Relaxed surfaces of BaCuSe2 (P4/nmm)

Miller indices refer to the conventional cell with roughly a = 4.6 Å, c = 9.7 Å. A slab's termination, or an adsorbate's site, needn't be the most stable one. Unless it was free, the lattice is the bulk crystal's, which may come from another functional.

A (001) slab (2 Ba, 2 Cu and 4 Se atoms), relaxed in RPBE:
8
Lattice="4.7039 0 0 0 4.7039 0 0 0 22.7553" pbc="T T F"
Se 3.528 3.528 7.871
Ba 1.176 1.176 8.52
Cu 3.528 3.528 10.298
Se 3.528 1.176 11.378
Se 1.176 3.528 11.378
Cu 1.176 1.176 12.457
Ba 3.528 3.528 14.235
Se 1.176 1.176 14.884

A (001) slab with N added as an adsorbate (4 Ba, 4 Cu, 1 N and 8 Se atoms), relaxed in RPBE with the first 10 atoms held:
17
Lattice="4.7039 4.7039 0 -4.7039 4.7039 0 0 0 22.7553" pbc="T T F"
Se -1.176 3.528 6.621
Se 3.528 3.528 6.621
Ba 1.176 1.176 7.27
Ba 1.176 5.88 7.27
Cu -1.176 3.528 9.048
Cu 3.528 3.528 9.048
Se -1.176 1.176 10.128
Se -3.528 3.528 10.128
Se 1.176 3.528 10.128
Se -1.176 5.88 10.128
Cu -3.528 5.845 11.007
Cu 1.176 5.942 11.208
Ba -0.953 3.492 13.028
Ba 3.305 3.492 13.028
Se -3.528 5.542 13.512
Se 1.176 6.08 13.617
N 1.176 2.519 14.149

A (001) slab with N added as an adsorbate (4 Ba, 4 Cu, 1 N and 8 Se atoms), relaxed in RPBE with the first 10 atoms held:
17
Lattice="4.7039 4.7039 0 -4.7039 4.7039 0 0 0 22.7553" pbc="T T F"
Se -1.176 3.528 6.621
Se 3.528 3.528 6.621
Ba 1.176 1.176 7.27
Ba 1.176 5.88 7.27
Cu -1.176 3.528 9.048
Cu 3.528 3.528 9.048
Se -1.176 1.176 10.128
Se -3.528 3.528 10.128
Se 1.176 3.528 10.128
Se -1.176 5.88 10.128
Cu 1.163 1.163 11.018
Cu 1.207 5.91 11.189
Ba 3.403 3.403 12.941
Ba -1.137 3.567 12.878
Se 0.944 0.944 13.517
Se 1.22 5.924 13.599
N 1.98 1.98 14.51

A (001) slab (4 Ba, 4 Cu and 8 Se atoms), relaxed in RPBE with the first 10 atoms held:
16
Lattice="4.7039 4.7039 0 -4.7039 4.7039 0 0 0 22.7553" pbc="T T F"
Se -1.176 3.528 6.621
Se 3.528 3.528 6.621
Ba 1.176 1.176 7.27
Ba 1.176 5.88 7.27
Cu -1.176 3.528 9.048
Cu 3.528 3.528 9.048
Se -1.176 1.176 10.128
Se -3.528 3.528 10.128
Se 1.176 3.528 10.128
Se -1.176 5.88 10.128
Cu -3.528 5.876 11.203
Cu 1.176 5.885 11.205
Ba -1.164 3.522 13.015
Ba 3.516 3.522 13.015
Se 1.176 1.176 13.638
Se 1.176 5.882 13.634

A (001) slab with H added as an adsorbate (4 Ba, 4 Cu, 1 H and 8 Se atoms), relaxed in RPBE with the first 10 atoms held:
17
Lattice="4.7039 4.7039 0 -4.7039 4.7039 0 0 0 22.7553" pbc="T T F"
Se -1.176 3.528 6.621
Se 3.528 3.528 6.621
Ba 1.176 1.176 7.27
Ba 1.176 5.88 7.27
Cu -1.176 3.528 9.048
Cu 3.528 3.528 9.048
Se -1.176 1.176 10.128
Se -3.528 3.528 10.128
Se 1.176 3.528 10.128
Se -1.176 5.88 10.128
Cu 1.176 5.88 10.663
Cu 1.176 1.176 11.256
Ba -1.176 3.528 12.81
Ba 3.528 3.528 12.81
Se 1.176 1.176 13.678
Se 1.176 5.88 13.811
H 1.176 5.88 15.299

A (001) slab with OH added as an adsorbate (4 Ba, 4 Cu, 1 H, 1 O and 8 Se atoms), relaxed in RPBE with the first 10 atoms held:
18
Lattice="4.7039 4.7039 0 -4.7039 4.7039 0 0 0 22.7553" pbc="T T F"
Se -1.176 3.528 6.621
Se 3.528 3.528 6.621
Ba 1.176 1.176 7.27
Ba 1.176 5.88 7.27
Cu -1.176 3.528 9.048
Cu 3.528 3.528 9.048
Se -1.176 1.176 10.128
Se -3.528 3.528 10.128
Se 1.176 3.528 10.128
Se -1.176 5.88 10.128
Cu 1.11 1.176 11.198
Cu 1.235 5.88 11.193
Ba -1.176 3.851 13.295
Ba -1.176 7.909 13.295
Se 0.737 1.176 13.559
Se 1.597 5.88 13.56
O -1.253 5.88 14.882
H -1.772 5.88 15.703

A (001) slab with OH added as an adsorbate (4 Ba, 4 Cu, 1 H, 1 O and 8 Se atoms), relaxed in RPBE with the first 10 atoms held:
18
Lattice="4.7039 4.7039 0 -4.7039 4.7039 0 0 0 22.7553" pbc="T T F"
Se -1.176 3.528 6.621
Se 3.528 3.528 6.621
Ba 1.176 1.176 7.27
Ba 1.176 5.88 7.27
Cu -1.176 3.528 9.048
Cu 3.528 3.528 9.048
Se -1.176 1.176 10.128
Se -3.528 3.528 10.128
Se 1.176 3.528 10.128
Se -1.176 5.88 10.128
Cu -3.448 5.877 11.214
Cu 1.105 5.877 11.214
Ba -1.168 3.239 13.12
Ba 3.536 3.811 13.12
Se -3.083 5.876 13.579
Se 0.749 5.877 13.584
O -1.112 1.177 14.661
H -0.823 1.174 15.589

A (001) slab with OH added as an adsorbate (4 Ba, 4 Cu, 1 H, 1 O and 8 Se atoms), relaxed in RPBE with the first 10 atoms held:
18
Lattice="4.7039 4.7039 0 -4.7039 4.7039 0 0 0 22.7553" pbc="T T F"
Se -1.176 3.528 6.621
Se 3.528 3.528 6.621
Ba 1.176 1.176 7.27
Ba 1.176 5.88 7.27
Cu -1.176 3.528 9.048
Cu 3.528 3.528 9.048
Se -1.176 1.176 10.128
Se -3.528 3.528 10.128
Se 1.176 3.528 10.128
Se -1.176 5.88 10.128
Cu -3.528 5.879 11.211
Cu 1.176 5.879 11.211
Ba -1.176 3.526 13
Se -3.528 5.877 13.6
Se 1.176 5.877 13.6
Ba 3.528 3.529 14.675
O 3.528 3.56 16.924
H 3.528 3.558 17.892

A (001) slab with O added as an adsorbate (4 Ba, 4 Cu, 1 O and 8 Se atoms), relaxed in r2SCAN with the first 10 atoms held:
17
Lattice="4.6422 4.6422 0 -4.6422 4.6422 0 0 0 22.5348" pbc="T T F"
Se -1.161 3.482 6.623
Se 3.482 3.482 6.623
Ba 1.161 1.161 7.254
Ba 1.161 5.803 7.254
Cu -1.161 3.482 9.013
Cu 3.482 3.482 9.013
Se -1.161 1.161 10.017
Se -3.482 3.482 10.017
Se 1.161 3.482 10.017
Se -1.161 5.803 10.017
Cu 1.119 1.161 10.955
Cu 1.203 5.803 11.017
Ba -1.175 3.693 12.865
Ba -1.175 7.912 12.865
Se 0.931 1.161 13.383
Se 1.403 5.803 13.394
O -1.986 5.803 13.943

A (001) slab with O added as an adsorbate (4 Ba, 4 Cu, 1 O and 8 Se atoms), relaxed in r2SCAN with the first 10 atoms held:
17
Lattice="4.6422 4.6422 0 -4.6422 4.6422 0 0 0 22.5348" pbc="T T F"
Se -1.161 3.482 6.623
Se 3.482 3.482 6.623
Ba 1.161 1.161 7.254
Ba 1.161 5.803 7.254
Cu -1.161 3.482 9.013
Cu 3.482 3.482 9.013
Se -1.161 1.161 10.017
Se -3.482 3.482 10.017
Se 1.161 3.482 10.017
Se -1.161 5.803 10.017
Cu 1.16 1.16 10.932
Cu 1.169 5.811 11.017
Ba -1.179 3.463 12.812
Ba 3.315 3.315 12.918
Se 0.913 0.913 13.33
Se 1.151 5.793 13.393
O 1.939 1.939 14.347

A (001) slab with O2H added as an adsorbate (4 Ba, 4 Cu, 1 H, 2 O and 8 Se atoms), relaxed in r2SCAN with the first 10 atoms held:
19
Lattice="4.6422 4.6422 0 -4.6422 4.6422 0 0 0 22.5348" pbc="T T F"
Se -1.161 3.482 6.623
Se 3.482 3.482 6.623
Ba 1.161 1.161 7.254
Ba 1.161 5.803 7.254
Cu -1.161 3.482 9.013
Cu 3.482 3.482 9.013
Se -1.161 1.161 10.017
Se -3.482 3.482 10.017
Se 1.161 3.482 10.017
Se -1.161 5.803 10.017
Cu -3.443 5.816 10.976
Cu 1.128 5.807 10.991
Ba 3.529 3.676 13.117
Se -3.131 5.722 13.297
Se 0.888 5.712 13.347
Ba -1.091 3.064 13.9
O 3.729 5.436 15.006
H 1.913 5.815 15.482
O 2.762 6.068 15.902

A (001) slab with O2H added as an adsorbate (4 Ba, 4 Cu, 1 H, 2 O and 8 Se atoms), relaxed in r2SCAN with the first 10 atoms held:
19
Lattice="4.6422 4.6422 0 -4.6422 4.6422 0 0 0 22.5348" pbc="T T F"
Se -1.161 3.482 6.623
Se 3.482 3.482 6.623
Ba 1.161 1.161 7.254
Ba 1.161 5.803 7.254
Cu -1.161 3.482 9.013
Cu 3.482 3.482 9.013
Se -1.161 1.161 10.017
Se -3.482 3.482 10.017
Se 1.161 3.482 10.017
Se -1.161 5.803 10.017
Cu 1.151 1.16 10.819
Cu 1.145 5.794 10.999
Ba -1.299 3.498 12.644
Ba 3.325 3.366 12.68
Se 0.942 1.126 13.259
Se 1.14 5.782 13.421
O -2.384 6.26 14.671
H -0.654 5.457 14.754
O -1.554 5.138 15.041

A (001) slab (4 Ba, 4 Cu and 8 Se atoms), relaxed in r2SCAN with the first 10 atoms held:
16
Lattice="4.6422 4.6422 0 -4.6422 4.6422 0 0 0 22.5348" pbc="T T F"
Se -1.161 3.482 6.623
Se 3.482 3.482 6.623
Ba 1.161 1.161 7.254
Ba 1.161 5.803 7.254
Cu -1.161 3.482 9.013
Cu 3.482 3.482 9.013
Se -1.161 1.161 10.017
Se -3.482 3.482 10.017
Se 1.161 3.482 10.017
Se -1.161 5.803 10.017
Cu -3.481 5.8 11.017
Cu 1.16 5.8 11.017
Ba -1.159 3.473 12.813
Ba -1.159 8.119 12.795
Se -3.48 5.8 13.416
Se 1.161 5.8 13.416
